Relaxed surfaces of MgNi3Si2 (C2/m)

Miller indices refer to the conventional cell with roughly a = 14.8 Å, b = 3.6 Å, c = 8.9 Å, beta = 108.4°. A slab's termination, or an adsorbate's site, needn't be the most stable one. Unless it was free, the lattice is the bulk crystal's, which may come from another functional.

A (11-3) slab (15 Mg, 45 Ni and 30 Si atoms), relaxed in r2SCAN:
90
Lattice="7.7781 0 0 2.5775 13.0668 0 0 0 24.6878" pbc="T T F"
Si 2.063 9.015 7.078
Ni 2.062 1.594 7.487
Mg 6.886 2.417 7.564
Si 1.417 3.735 7.576
Ni 8.487 13.027 7.658
Mg 2.932 6.312 7.806
Ni 8.105 7.828 7.776
Ni 8.227 10.411 7.765
Si 5.31 4.724 7.884
Ni 4.138 8.831 7.874
Si 0.479 0.107 7.985
Si 4.28 1.47 8.024
Ni 2.882 10.91 8.005
Mg 5.605 11.934 7.963
Ni 7.508 5.112 8.09
Ni 5.754 6.906 8.098
Si 6.366 9.243 8.163
Ni 3.478 3.569 8.283
Si 9.068 11.811 9.373
Si 8.529 6.629 9.576
Ni 1.518 4.481 9.736
Si 4.456 7.656 9.739
Ni 5.334 2.939 9.78
Ni 4.752 0.228 9.924
Ni 7.173 0.963 9.945
Mg 2.038 9.116 9.935
Ni 4.881 9.905 10.034
Ni 7.258 10.682 10.047
Ni 6.817 8.146 10.127
Ni 3.436 12.096 10.116
Mg 2.154 1.667 10.16
Mg 6.201 5.554 10.336
Si 7.597 3.152 10.385
Si 3.606 4.308 10.513
Ni 2.775 6.467 10.648
Si 5.59 12.119 10.706
Si 5.624 1.573 11.592
Ni 8.387 7.141 11.849
Si 7.727 9.358 11.841
Si 3.606 10.503 11.787
Ni 6.308 3.733 12.191
Mg 9.048 12.013 12.196
Ni 7.798 1.654 12.344
Ni 3.921 2.936 12.313
Ni 4.434 5.611 12.283
Mg 5.198 8.188 12.344
Ni 3.898 0.373 12.375
Ni 5.962 10.765 12.404
Mg 1.348 4.362 12.491
Ni 4.088 12.642 12.496
Si 2.669 7.018 12.847
Ni 2.009 9.235 12.839
Si 6.79 5.873 12.901
Si 2.194 1.736 13.095
Si 4.806 4.256 13.982
Ni 7.622 9.909 14.04
Si 6.79 12.068 14.175
Si 0.222 0.157 14.302
Mg 4.195 10.821 14.352
Mg 5.664 1.642 14.528
Ni 6.961 4.279 14.572
Ni 3.138 5.694 14.641
Ni 3.579 8.23 14.561
Ni 0.646 2.346 14.743
Ni 5.516 6.471 14.653
Ni 3.066 3.081 14.764
Mg 8.359 7.259 14.753
Ni 2.485 0.37 14.908
Si 5.941 8.72 14.949
Ni 8.878 11.895 14.952
Si 9.646 9.747 15.112
Si 1.328 4.564 15.315
Ni 6.918 12.807 16.404
Si 4.03 7.132 16.524
Ni 4.642 9.47 16.59
Ni 2.889 11.264 16.598
Si 3.539 1.839 16.663
Si 7.339 3.202 16.702
Mg 4.791 4.442 16.725
Ni 7.514 5.466 16.683
Ni 6.258 7.544 16.814
Si 5.086 11.652 16.804
Ni 2.169 5.965 16.922
Ni 2.291 8.548 16.912
Mg 7.464 10.064 16.882
Ni 1.909 3.349 17.029
Mg 0.933 0.892 17.124
Si 8.979 12.64 17.112
Ni 5.757 1.715 17.201
Si 8.334 7.36 17.61

A (51-1) slab (15 Mg, 45 Ni and 30 Si atoms), relaxed in r2SCAN:
90
Lattice="9.5268 0 0 -3.8764 10.4328 0 0 0 25.7687" pbc="T T F"
Si 5.226 1.965 7.535
Ni 3.854 0.124 7.696
Ni 5.435 4.149 7.945
Mg 2.812 5.084 7.898
Si 1.791 0.801 8.041
Si 0.118 4.383 8.028
Mg -1.49 8.196 8.026
Ni 3.235 2.526 8.228
Ni -1.824 5.412 8.224
Si 5.365 6.351 8.213
Ni 0.574 6.513 8.467
Mg 7.814 2.344 8.593
Si 1.099 8.772 8.589
Ni 3.176 7.555 8.659
Ni 5.597 8.426 8.779
Si 3.868 9.76 8.856
Ni 5.869 0.44 9.015
Ni 0.974 2.681 9.193
Ni 0.284 0.269 9.564
Ni 5.085 2.723 9.873
Si 6.567 4.463 9.902
Si 2.952 3.478 10.226
Ni 4.475 5.329 10.199
Ni 6.841 6.745 10.155
Mg 3.294 0.41 10.349
Si 1.846 6.785 10.288
Ni -0.285 7.882 10.475
Si -2.585 8.929 10.623
Mg -0.186 4.828 10.728
Ni 1.902 9.076 10.795
Ni 7.742 0.307 10.94
Mg 4.31 8.013 10.915
Si -0.268 2.004 10.966
Si 5.724 1.094 11.23
Ni 7.157 2.859 11.373
Ni 2.526 5.172 11.683
Ni 1.695 2.703 11.914
Ni 6.587 5.159 12.094
Si -1.388 6.88 12.157
Si 4.54 5.939 12.505
Ni -1.296 9.219 12.456
Ni 6.134 7.662 12.633
Mg 4.409 3.075 12.746
Si 3.001 9.457 12.76
Mg 0 0 12.884
Ni 4.763 0 12.884
Si 2.649 0.976 13.009
Mg 1.242 7.358 13.022
Ni -0.483 2.771 13.135
Ni 6.947 1.214 13.312
Si 1.11 4.494 13.263
Si 7.038 3.553 13.612
Ni -0.937 5.274 13.674
Ni 3.955 7.73 13.855
Ni 3.125 5.261 14.085
Ni -1.506 7.573 14.395
Si -0.074 9.339 14.539
Si 5.918 8.429 14.802
Ni -2.092 10.126 14.829
Mg 1.34 2.42 14.853
Ni 3.748 1.357 14.974
Mg 5.837 5.605 15.041
Si 8.236 1.504 15.145
Ni 5.935 2.55 15.293
Mg 2.356 10.023 15.42
Si 3.804 3.648 15.48
Si 2.699 6.955 15.542
Ni -1.19 3.688 15.614
Ni 1.176 5.104 15.569
Si -0.916 5.97 15.866
Ni 0.565 7.71 15.896
Ni 5.366 10.164 16.205
Ni 4.676 7.752 16.576
Ni -0.219 9.993 16.754
Si 1.782 0.673 16.913
Ni 0.053 2.007 16.99
Ni 2.474 2.878 17.11
Si 4.551 1.661 17.179
Mg -2.164 8.089 17.175
Ni 5.076 3.92 17.301
Ni 7.475 5.021 17.544
Ni 2.415 7.907 17.541
Si 0.285 4.082 17.555
Mg 7.14 2.237 17.742
Si 5.532 6.05 17.741
Si 3.859 9.632 17.727
Ni 0.215 6.283 17.823
Mg 2.838 5.348 17.87
Ni 1.797 10.309 18.072
Si 0.424 8.468 18.234

A (201) slab (9 Mg, 27 Ni and 18 Si atoms), relaxed in r2SCAN with the first 23 atoms held:
54
Lattice="3.6577 0 0 -1.8288 13.2402 0 0 0 28.9274" pbc="T T F"
Si 1.829 2.067 11.448
Mg 1.829 9.205 11.941
Mg 0 0 12.073
Mg 0 4.036 12.205
Si 0 11.173 12.699
Ni 1.829 6.288 12.907
Si 0 7.602 13.373
Ni 1.829 2.404 13.689
Ni 1.829 11.287 14.015
Ni 0 13.169 14.083
Si 1.829 4.559 14.389
Si 0 1.298 14.538
Ni 0 9.548 14.464
Ni 0 5.928 14.845
Ni 1.829 7.809 14.912
Ni 0 3.452 15.238
Si 0 11.494 15.554
Ni 1.829 12.809 16.02
Si 0 7.924 16.229
Mg 1.829 1.821 16.722
Mg 1.829 5.856 16.854
Mg 1.829 9.892 16.986
Si 0 3.789 17.48
Mg 0 7.33 7.497
Mg 0 3.411 7.611
Si 1.829 5.369 7.92
Ni 0 0.496 8.174
Si 1.829 1.686 8.47
Ni 1.829 9.79 9.114
Ni 1.829 7.329 9.313
Ni 0 5.382 9.352
Si 1.829 11.979 9.59
Ni 1.829 3.656 9.687
Si 0 8.723 9.764
Ni 1.829 0.112 10.055
Ni 0 1.982 10.158
Ni 0 10.894 10.473
Si 1.829 5.643 10.771
Ni 0 7 11.242
Ni 0 12.092 17.691
Si 0 0.227 18.133
Ni 0 8.178 18.444
Ni 1.829 3.861 18.763
Ni 0 5.714 18.887
Ni 0 2.184 19.222
Si 1.829 7.077 19.317
Si 0 10.431 19.362
Ni 1.829 11.749 19.519
Ni 1.829 0.421 19.589
Ni 1.829 9.271 19.673
Si 0 4.136 20.486
Ni 1.829 5.339 20.759
Si 0 0.315 20.883
Mg 1.829 2.387 21.239

A (311) slab (12 Mg, 36 Ni and 24 Si atoms), relaxed in r2SCAN:
72
Lattice="9.3411 0 0 -0.0338 9.5267 0 0 0 25.192" pbc="T T F"
Si 0.532 7.302 7.658
Ni 2.398 8.758 7.693
Si 3.972 0.782 7.823
Si 6.572 3.105 8.085
Mg 1.585 1.779 8.288
Mg 9.113 4.715 8.429
Ni 7.72 7.12 8.53
Ni 4.264 3.006 8.735
Ni 0.093 9.185 8.713
Ni 8.225 1.799 8.837
Ni 6.111 5.113 8.775
Ni 5.82 1.14 8.864
Ni 2.225 6.381 8.873
Mg 4.781 7.846 9.075
Si 3.973 5.136 9.429
Si 7.328 9.182 9.377
Si 2.023 8.494 9.806
Ni 1.983 4.06 9.87
Ni 0.251 7.058 10.193
Si 0.199 2.746 10.31
Si 7.543 5.795 10.323
Si 4.22 1.596 10.491
Mg 6.805 3.078 10.924
Ni 5.394 5.779 11.13
Ni 5.956 0.317 11.204
Mg 9.307 0.089 11.257
Ni 3.933 3.713 11.349
Ni 7.276 7.786 11.261
Ni 2.111 1.773 11.411
Ni -0.007 4.823 11.357
Ni 3.403 9.196 11.397
Mg 2.586 6.438 11.702
Si 5.105 7.866 12.043
Si 1.795 3.791 12.237
Si 9.214 6.987 12.38
Ni 9.127 2.495 12.499
Ni 7.373 5.619 12.693
Si 7.286 1.128 12.812
Si 5.364 4.323 12.955
Si 2.054 0.249 13.149
Mg 4.573 1.677 13.49
Ni 7.166 3.292 13.835
Ni 3.226 4.401 13.843
Ni 5.048 6.341 13.781
Ni 3.722 8.445 13.795
Ni 9.224 0.329 13.931
Mg 7.193 8.026 13.935
Ni 1.203 7.798 13.988
Ni 1.765 2.336 14.062
Mg 0.354 5.037 14.268
Si 2.939 6.519 14.701
Si 8.957 2.319 14.869
Si 6.96 5.369 14.882
Ni 6.908 1.056 14.999
Ni 5.176 4.055 15.322
Si 5.103 9.148 15.386
Si 3.186 2.979 15.763
Si 9.138 8.46 15.815
Mg 2.378 0.268 16.117
Ni 4.934 1.734 16.319
Ni 1.339 6.975 16.328
Ni 1.048 3.002 16.417
Ni 8.275 6.316 16.355
Ni 2.895 5.109 16.457
Ni 7.033 8.457 16.479
Ni 8.78 0.994 16.662
Mg 7.387 3.4 16.763
Mg 5.574 6.336 16.904
Si 0.587 5.01 17.107
Si 3.187 7.333 17.369
Si 6.627 0.813 17.534
Ni 4.727 8.884 17.499

A (511) slab (15 Mg, 45 Ni and 30 Si atoms), relaxed in r2SCAN with the first 30 atoms held:
90
Lattice="9.5268 0 0 -1.3712 11.7852 0 0 0 24.4377" pbc="T T F"
Ni 2.488 0.472 10.304
Ni 4.403 6.467 10.321
Ni 8.473 5.985 10.474
Si 2.431 10.264 10.541
Ni 6.356 4.668 10.741
Si 6.487 6.967 11.091
Ni 3.359 2.675 11.285
Mg 8.122 2.675 11.285
Si -1.14 10.167 11.478
Ni 0.362 0.681 11.828
Si 2.916 6.871 12.028
Ni 6.401 11.15 12.095
Ni 0.944 10.668 12.248
Mg 5.061 0.259 12.332
Si 5.504 3.015 12.303
Ni 4.23 4.877 12.265
Si -0.19 5.008 12.328
Mg 0.253 7.764 12.299
Ni 1.084 3.147 12.367
Ni 2.998 9.141 12.383
Ni 7.068 8.659 12.536
Si 2.398 1.153 12.603
Ni 4.952 7.342 12.803
Si 5.082 9.642 13.153
Ni 1.955 5.349 13.347
Mg 6.718 5.349 13.347
Si 8.354 1.057 13.54
Ni 8.484 3.356 13.891
Si 1.512 9.545 14.091
Ni 6.368 2.039 14.157
Mg 0.66 8.934 7.153
Si 1.837 4.749 7.481
Ni 5.612 9.006 7.849
Si 6.061 1.43 7.919
Ni 2.004 6.909 8.048
Ni 3.918 5.223 8.098
Ni -0.105 5.702 8.137
Si 1.634 11.249 8.215
Ni 6.021 11.33 8.224
Ni 5.859 3.666 8.305
Mg 6.738 6.659 8.286
Si 4.112 7.484 8.282
Si 7.676 9.67 8.291
Mg 3.289 2.302 8.368
Ni 3.086 9.51 8.388
Mg 0.378 0.43 8.53
Ni 0.476 3.292 8.475
Ni 7.934 2.05 8.868
Si 7.944 4.283 8.969
Ni 3.597 11.761 9.289
Si 0.29 7.478 9.419
Ni 0.294 9.863 9.666
Si 4.392 4.17 9.963
Si 7.132 0.356 10.224
Ni 2.389 8.012 10.188
Ni 7.899 8.412 10.163
Ni 5.652 2.129 10.266
Si 1.199 2.306 10.28
Mg 1.689 5.053 10.309
Mg 5.18 9.389 10.303
Mg -1.127 10.499 14.07
Ni 0.921 1.572 14.327
Mg 3.653 2.983 14.322
Ni 2.823 7.609 14.33
Ni -0.335 5.833 14.371
Si 4.158 5.818 14.37
Si 7.854 7.671 14.375
Ni 1.536 11.779 14.498
Si 0.93 3.842 14.687
Ni 5.789 11.296 14.704
Ni 3.564 10.117 14.769
Si 5.128 0.501 15.351
Ni 0.556 7.854 15.357
Si 6.87 3.859 15.629
Mg 5.344 8.368 15.703
Ni 6.912 6.122 15.784
Ni 0.38 10.136 16.13
Ni 4.827 4.839 16.179
Mg 2.065 5.733 16.231
Si 1.182 0.492 16.319
Mg 8.166 1.618 16.299
Ni 8.957 4.345 16.337
Si 2.361 8.871 16.313
Ni 5.365 2.442 16.4
Ni 7.977 8.607 16.354
Ni 3.288 1.191 16.539
Si 7.333 10.735 16.478
Ni 1.348 2.767 16.552
Si -0.668 6.543 16.773
Si 3.436 3.338 17.132

A (51-2) slab (15 Mg, 45 Ni and 30 Si atoms), relaxed in r2SCAN with the first 31 atoms held:
90
Lattice="9.8546 0 0 4.4262 10.5501 0 0 0 25.1525" pbc="T T F"
Ni 10.684 6.971 10.597
Mg 3.889 0.469 10.755
Ni 10.797 4.37 10.923
Si 1.512 2.111 10.954
Si 5.188 2.963 10.996
Ni 4.6 5.186 11.004
Si 9.085 8.394 11.311
Mg 8.497 5.642 11.614
Si 7.909 2.89 11.917
Ni 12.394 6.098 12.224
Si 11.806 8.321 12.233
Ni 6.197 6.914 12.305
Si 5.628 9.173 12.274
Mg 8.678 0.265 12.473
Ni 6.31 4.313 12.631
Ni 5.944 1.777 12.728
Ni 10.032 2.78 12.704
Ni 1.857 0.775 12.751
Ni 10.005 9.792 12.824
Mg 3.211 3.29 12.982
Si 10.688 4.932 13.181
Si 4.509 5.784 13.223
Ni 10.118 7.191 13.15
Ni 3.921 8.007 13.231
Si 3.98 0.665 13.538
Mg 7.818 8.463 13.841
Si 7.23 5.711 14.144
Si 6.701 0.592 14.46
Si 10.377 1.444 14.501
Ni 11.715 8.919 14.451
Ni 5.518 9.735 14.532
Mg 4.465 10.509 7.362
Si 3.889 7.776 7.505
Si 3.339 2.665 7.749
Ni 3.902 0.487 7.893
Si 7.149 3.52 7.893
Ni 7.731 1.355 8.001
Mg 4.675 5.136 8.129
Ni 11.905 6.802 8.338
Ni 5.963 7.69 8.298
Ni 12.17 9.224 8.269
Ni 1.771 4.195 8.363
Ni 7.725 5.653 8.422
Si 5.963 0.14 8.572
Mg 9.093 8.225 8.564
Ni 5.356 2.383 8.7
Si 6.705 9.793 8.709
Ni 1.775 1.511 8.787
Si 9.932 5.621 8.866
Mg 9.337 2.912 9.265
Si 8.596 0.143 9.721
Ni 3.238 3.254 10.029
Si 2.631 5.51 10.004
Ni 6.866 4.078 10.115
Si 6.329 6.334 10.063
Mg 3.958 8 10.289
Ni 6.925 1.46 10.46
Ni 6.98 8.475 10.531
Ni 11.015 9.509 10.467
Ni 5.302 10.49 10.478
Mg 7.954 3.09 14.766
Ni 9.331 5.617 14.924
Ni 5.606 7.113 14.853
Ni 5.006 2.123 14.993
Ni 10.87 3.61 14.975
Ni 5.412 4.575 14.952
Mg 12.328 6.092 15.043
Ni 9.433 10.05 15.333
Ni 8.669 0.292 15.442
Si 9.956 7.795 15.373
Si 3.824 8.56 15.445
Mg 2.56 0.385 16.27
Ni 10.209 2.011 16.701
Si 6.239 8.316 16.698
Ni 6.548 1.133 16.754
Si 2.34 3.149 16.811
Si 9.72 4.325 16.849
Si 5.935 3.377 16.864
Ni 3.98 4.604 16.869
Mg 7.293 5.813 16.895
Ni 4.201 7.079 17.019
Ni 8.478 8.43 16.965
Ni 10.159 6.486 17.176
Ni 4.586 9.781 17.161
Ni 4.201 2.054 17.315
Mg 11.705 8.839 17.352
Ni 8.026 3.051 17.509
Si 9.246 10.462 17.592
Si 8.558 0.874 17.71
Si 12.215 5.901 17.741

A (100) slab (6 Mg, 18 Ni and 12 Si atoms), relaxed in r2SCAN with the first 13 atoms held:
36
Lattice="3.6577 0 0 0 8.7966 0 0 0 27.6631" pbc="T T F"
Ni 0 2.508 11.876
Si 0 0.251 12.18
Ni 1.829 7.657 12.292
Mg 0 5.481 12.65
Si 1.829 3.357 12.982
Ni 1.829 1.152 13.307
Ni 0 2.695 14.386
Si 1.829 6.721 14.356
Mg 0 0 14.955
Ni 1.829 4.398 14.955
Ni 0 6.102 15.524
Si 1.829 2.075 15.553
Ni 1.829 7.644 16.602
Si 0 3.998 7.211
Ni 1.829 0.215 7.531
Mg 1.829 6.214 7.508
Ni 0 1.78 7.96
Ni 1.829 3.537 8.349
Si 0 8.168 8.355
Ni 0 5.32 9.345
Si 0 3.086 9.735
Mg 1.829 0.893 10.058
Si 1.829 6.221 10.511
Ni 0 7.532 10.513
Ni 1.829 3.982 10.81
Si 1.829 5.447 16.978
Mg 0 3.288 17.338
Ni 1.829 1.151 17.596
Si 0 8.575 17.632
Ni 0 6.307 18.042
Ni 1.829 4.985 19.204
Ni 0 1.248 19.293
Si 1.829 2.49 19.577
Mg 1.829 7.904 19.638
Ni 0 3.604 20.089
Si 0 5.821 20.27

A (310) slab (12 Mg, 36 Ni and 24 Si atoms), relaxed in r2SCAN with the first 27 atoms held:
72
Lattice="8.7966 0 0 2.3172 9.0491 0 0 0 25.7843" pbc="T T F"
Ni 3.469 4.412 11.125
Ni 8.419 7.284 11.235
Si 5.674 4.154 11.322
Ni 1.14 1.009 11.42
Mg 2.317 6.831 11.58
Ni 1.178 3.605 11.741
Si 5.439 0.46 11.838
Ni 5.012 6.379 11.925
Ni 7.644 0.202 12.036
Ni 6.289 2.448 12.622
Si 4.393 8.416 12.672
Si 8.546 2.206 12.807
Mg 7.798 4.999 12.977
Ni 6.716 7.94 13.035
Mg 3.316 1.832 13.092
Si 2.568 4.625 13.262
Ni 4.825 4.383 13.447
Si 9.038 7.464 13.398
Ni 3.469 6.63 14.034
Ni 6.102 0.452 14.144
Si 5.674 6.371 14.231
Ni 1.14 3.227 14.329
Mg 0 0 14.489
Ni 9.974 5.823 14.649
Si 5.439 2.678 14.747
Ni 5.012 8.597 14.834
Ni 7.644 2.419 14.944
Si 2.591 0.041 7.539
Mg 7.773 0.684 7.513
Mg 5.889 6.247 7.557
Ni 7.143 3.36 7.706
Si 9.357 3.061 7.776
Ni 7.044 9.014 7.763
Ni 3.3 2.193 8.225
Si 5.529 1.978 8.258
Mg 2.522 4.904 8.329
Ni 8.6 5.116 8.345
Ni 3.512 7.743 8.605
Ni 1.17 1.214 8.846
Si 7.969 7.28 8.772
Ni 5.114 4.108 9.007
Ni 10.087 7.005 9.258
Ni 6.26 0.247 9.691
Si 4.418 6.112 9.785
Si 10.87 8.963 9.973
Mg 7.763 2.707 10.142
Ni 6.807 5.705 10.13
Mg 5.731 8.553 10.224
Si 2.492 2.464 10.294
Ni 4.775 2.159 10.507
Si 9.147 5.235 10.455
Ni 6.368 4.669 15.514
Si 1.934 1.601 15.593
Si 8.622 4.358 15.747
Mg 7.708 7.278 15.809
Ni 4.247 1.169 15.93
Mg 3.389 4.086 16.121
Si 2.71 6.895 16.164
Si 6.468 0.694 16.375
Ni 4.928 6.615 16.407
Ni 3.514 8.876 16.85
Ni 5.906 2.776 16.995
Ni 9.959 5.64 17.123
Ni 9.979 8.141 17.274
Si 5.672 8.665 17.376
Ni 2.548 1.878 17.656
Si 5.646 4.869 17.716
Mg 8.426 1.663 17.842
Ni 7.88 4.509 17.833
Si 1.302 3.684 18.045
Ni 6.477 6.804 18.284
Si 8.602 6.818 18.422

A (310) slab (12 Mg, 36 Ni and 24 Si atoms), relaxed in r2SCAN with the first 27 atoms held:
72
Lattice="8.7966 0 0 2.3172 9.0491 0 0 0 25.8976" pbc="T T F"
Ni 3.469 8.848 11.011
Ni 6.102 2.67 11.121
Si 5.674 8.589 11.208
Ni 9.936 5.444 11.306
Mg 8.797 2.218 11.466
Ni 9.974 8.04 11.626
Si 5.439 4.895 11.724
Ni 2.695 1.765 11.811
Ni 7.644 4.637 11.921
Ni 6.289 6.884 12.508
Si 2.075 3.802 12.557
Si 8.546 6.642 12.692
Mg 5.481 0.385 12.863
Ni 4.398 3.326 12.92
Mg 3.316 6.268 12.977
Si 0.251 0.011 13.148
Si 6.721 2.851 13.283
Ni 4.825 8.819 13.332
Ni 1.152 2.016 13.919
Ni 6.102 4.888 14.03
Si 3.357 1.758 14.116
Ni 9.936 7.662 14.214
Mg 8.797 4.435 14.375
Ni 7.657 1.209 14.535
Si 5.439 7.113 14.633
Ni 2.695 3.983 14.719
Ni 7.644 6.855 14.83
Mg 3.446 1.856 7.464
Si 2.53 4.516 7.452
Ni 4.66 4.41 7.67
Si 9.765 7.601 7.9
Mg 0.38 0.514 7.971
Ni 3.219 6.767 8.074
Si 5.439 6.396 8.247
Ni 6.247 0.381 8.275
Ni 1.19 3.115 8.552
Si 5.64 2.655 8.655
Ni 9.959 5.637 8.799
Ni 5.139 8.533 8.889
Ni 7.749 2.34 9.143
Ni 6.24 4.702 9.559
Si 2.119 1.487 9.699
Si 8.47 4.364 9.785
Mg 7.72 7.178 9.827
Ni 4.485 1.085 9.983
Mg 3.411 3.949 10.118
Si 2.492 6.909 10.191
Si 6.812 0.607 10.363
Ni 4.751 6.614 10.446
Ni 4.006 0.055 15.423
Si 1.978 6.034 15.503
Mg 5.378 2.721 15.729
Mg 3.349 8.62 15.749
Si 8.606 8.792 15.658
Ni 4.301 5.627 15.906
Si 9.047 2.256 16.074
Ni 2.501 1.963 16.239
Si 6.762 5.142 16.168
Ni 9.752 4.294 16.68
Ni 6.129 7.158 16.912
Ni 7.623 0.894 17.12
Si 3.096 3.964 17.141
Ni 7.56 3.467 17.33
Ni 2.436 6.088 17.639
Mg 8.627 6.486 17.62
Ni 5.357 0.082 17.656
Si 3.13 0.273 17.653
Ni 4.143 7.561 17.981
Ni 4.063 2.255 18.138
Si 10.815 8.22 18.157
Si 6.196 2.098 18.404
Mg 5.261 4.879 18.367

A (40-1) slab (18 Mg, 54 Ni and 36 Si atoms), relaxed in r2SCAN:
108
Lattice="7.3154 0 0 1.8288 16.8862 0 0 0 25.5663" pbc="T T F"
Si 3.684 12.867 7.543
Si 7.289 12.857 7.552
Mg 3.665 5.824 7.732
Mg 7.308 5.895 7.688
Mg 7.315 0.192 7.761
Ni 7.317 2.759 8.098
Ni 1.862 7.924 8.074
Ni 5.453 7.925 8.071
Si 7.314 9.115 8.5
Si 3.659 9.184 8.522
Ni 3.624 14.877 8.451
Ni 7.348 14.871 8.45
Si 1.938 1.852 8.62
Si 5.377 1.86 8.61
Ni 3.655 3.19 8.651
Ni 1.829 13.163 8.773
Ni 5.487 13.242 8.815
Ni 1.629 4.211 9.011
Ni 5.684 4.211 9.024
Ni 7.309 11.348 9.15
Ni 3.665 11.383 9.165
Si 5.485 15.577 9.462
Si 1.821 6.431 9.653
Si 5.494 6.446 9.664
Si 1.83 15.314 9.655
Ni 1.82 9.61 9.874
Ni 5.496 9.593 9.891
Ni 7.37 16.862 9.926
Ni 3.603 16.867 9.953
Ni 3.66 5.282 10.348
Ni 7.314 5.435 10.506
Si 1.823 11.743 10.522
Si 5.493 11.74 10.512
Mg 7.312 2.047 10.724
Mg 3.66 1.918 10.852
Mg 3.643 7.972 11.097
Mg 7.332 7.999 11.125
Mg 3.709 13.803 11.14
Mg 7.262 13.815 11.136
Si 1.839 4.099 11.224
Si 5.478 4.103 11.241
Ni 3.665 10.613 11.558
Ni 7.309 10.616 11.567
Ni 5.471 16.007 11.695
Ni 1.844 15.971 11.763
Ni 1.866 6.183 12.035
Si 5.502 0.429 12.138
Ni 5.45 6.193 12.05
Si 1.812 0.464 12.186
Si 1.836 9.635 12.384
Si 5.481 9.592 12.389
Ni 3.655 4.377 12.68
Ni 7.319 4.357 12.681
Ni 1.829 11.937 12.783
Ni 5.487 11.937 12.783
Ni 1.825 2.631 12.886
Ni 5.489 2.61 12.886
Si 1.822 14.239 13.182
Si 5.492 14.281 13.177
Si 7.332 6.523 13.38
Si 3.642 6.558 13.428
Ni 3.694 0.794 13.516
Ni 7.278 0.804 13.531
Ni 1.813 7.903 13.803
Ni 5.502 7.867 13.871
Ni 3.664 13.258 13.999
Ni 7.308 13.261 14.008
Si 3.667 2.884 14.325
Si 7.305 2.888 14.342
Mg 3.711 10.059 14.43
Mg 7.264 10.071 14.426
Mg 3.641 15.875 14.442
Mg 7.33 15.901 14.469
Mg 5.485 5.07 14.714
Mg 1.832 4.941 14.842
Si 1.834 12.131 15.044
Ni 1.831 1.553 15.06
Si 5.48 12.134 15.054
Ni 5.484 1.706 15.218
Ni 3.603 7.011 15.64
Ni 7.37 7.007 15.613
Ni 1.838 14.264 15.693
Ni 5.477 14.281 15.675
Si 3.65 0.542 15.902
Si 7.323 0.557 15.913
Si 1.828 8.56 15.911
Si 5.488 8.297 16.104
Ni 3.664 12.526 16.417
Ni 7.308 12.491 16.401
Ni 3.461 2.776 16.542
Ni 7.515 2.776 16.555
Ni 5.486 10.632 16.751
Ni 1.829 10.711 16.794
Ni 5.489 3.797 16.915
Si 7.207 5.135 16.946
Si 3.768 5.127 16.956
Si 7.314 14.689 17.044
Ni 3.625 9.002 17.116
Ni 7.349 8.997 17.115
Si 3.659 14.759 17.066
Ni 1.827 4.228 17.469
Ni 1.795 15.95 17.492
Ni 5.52 15.949 17.495
Mg 5.479 1.163 17.834
Mg 1.83 6.795 17.805
Mg 1.836 1.092 17.878
Si 3.684 11.017 18.014
Si 7.289 11.007 18.023

A (010) slab (18 Mg, 54 Ni and 36 Si atoms), relaxed in r2SCAN with the first 36 atoms held:
108
Lattice="8.7966 0 0 -4.1623 14.3924 0 0 0 23.4642" pbc="T T F"
Ni 4.398 0 10.818
Si 2.075 0.598 10.818
Ni 7.644 1.648 10.818
Si 5.439 1.973 10.818
Ni 1.14 2.663 10.818
Ni 4.825 4.118 10.818
Si 2.568 4.422 10.818
Mg -0.999 4.892 10.818
Ni 5.012 6.627 10.818
Mg 2.317 7.196 10.818
Ni -0.378 7.765 10.818
Mg 5.633 9.5 10.818
Si 2.067 9.971 10.818
Ni -0.19 10.275 10.818
Ni 3.495 11.729 10.818
Si -0.805 12.419 10.818
Ni -3.01 12.745 10.818
Si 2.559 13.794 10.818
Mg 0 0 12.647
Ni 6.102 0.569 12.647
Mg 3.316 2.304 12.647
Si -0.251 2.774 12.647
Ni 6.289 3.079 12.647
Ni 1.178 4.533 12.647
Si 5.674 5.223 12.647
Ni 3.469 5.548 12.647
Si 0.242 6.598 12.647
Ni -2.081 7.196 12.647
Si 4.393 7.795 12.647
Ni 1.165 8.844 12.647
Si -1.04 9.169 12.647
Ni 3.457 9.859 12.647
Ni -1.655 11.314 12.647
Si 4.885 11.618 12.647
Mg 1.319 12.088 12.647
Ni -1.467 13.824 12.647
Si 5.985 1.707 6.948
Si -1.35 12.685 6.948
Si 1.889 0.55 7.092
Ni 5.115 3.77 7.142
Ni -0.481 10.623 7.142
Si 2.745 13.843 7.092
Ni 8.277 1.301 7.22
Ni 1.511 2.755 7.242
Si 3.001 4.52 7.209
Ni 4.725 6.206 7.217
Ni -0.091 8.187 7.217
Si 1.634 9.872 7.209
Ni 3.123 11.637 7.242
Ni -3.642 13.091 7.22
Ni 4.398 0 7.276
Mg -1.023 4.825 7.289
Mg 2.317 7.196 7.292
Mg 5.657 9.567 7.289
Ni -2.081 7.196 8.714
Mg 3.551 2.144 8.823
Ni 1.262 4.624 8.836
Ni 3.372 9.768 8.836
Mg 1.084 12.248 8.823
Si -0.067 2.78 8.916
Ni 6.471 2.97 8.947
Si 5.695 5.124 8.941
Si 0.189 6.643 8.897
Si 4.445 7.75 8.897
Si -1.06 9.268 8.941
Ni -1.837 11.422 8.947
Si 4.701 11.612 8.916
Ni 6.063 0.528 9.004
Ni -1.429 13.864 9.004
Ni 3.492 5.586 9.193
Ni 1.143 8.807 9.193
Mg 0 0 9.255
Mg 2.317 7.196 14.209
Ni 7.622 1.61 14.271
Ni -2.988 12.782 14.271
Si 5.419 2.072 14.523
Ni 4.643 4.226 14.518
Si 2.384 4.416 14.548
Ni 5.051 6.668 14.46
Ni -0.417 7.724 14.46
Si 2.251 9.976 14.548
Ni -0.008 10.166 14.518
Si -0.785 12.32 14.523
Si 2.128 0.553 14.567
Ni 1.055 2.572 14.628
Mg -1.234 5.052 14.642
Mg 5.868 9.341 14.642
Ni 3.579 11.821 14.628
Si 2.506 13.839 14.567
Ni 4.398 0 14.75
Mg 0 0 16.172
Ni 6.388 0.991 16.247
Mg 3.34 2.371 16.175
Ni 0.806 4.441 16.223
Ni 2.837 5.895 16.244
Ni -2.081 7.196 16.188
Ni 1.797 8.497 16.244
Ni 3.828 9.952 16.223
Mg 1.295 12.022 16.175
Ni -1.754 13.402 16.247
Si -0.684 2.676 16.255
Ni 5.998 3.427 16.323
Ni -1.364 10.966 16.323
Si 5.318 11.716 16.255
Si 0.428 6.647 16.372
Si 4.206 7.746 16.372
Si 5.129 5.489 16.516
Si -0.495 8.903 16.516
